Relaxed structures from a DFT study of the gas-phase protolysis AlF3 + H2O2 → Al(OOH)F2 + HF

They can include metastable forms and fragments. Learned potentials proposed many of the starting structures.

A free molecule (1 Al, 2 F, 1 H and 2 O atoms, singlet), relaxed in ωB97X-D3(BJ):
6
pbc="F F F"
Al 0.425 0.404 0.373
F 0.13 1.869 -0.318
F 0.846 0.341 1.958
O 0.644 -0.99 -0.68
O -0.791 -0.911 -0.251
H -1.255 -0.712 -1.082

The reactants' complex (1 Al, 3 F, 2 H and 2 O atoms, singlet), relaxed in ωB97X-D3(BJ):
8
pbc="F F F"
Al 0.239 -0.847 0.572
F -0.635 -2.221 0.336
F 1.892 -0.908 0.512
F -0.443 0.31 1.577
O 0.011 0.266 -1.022
H 0.834 0.712 -1.289
O -0.921 1.332 -0.835
H -0.977 1.357 0.149
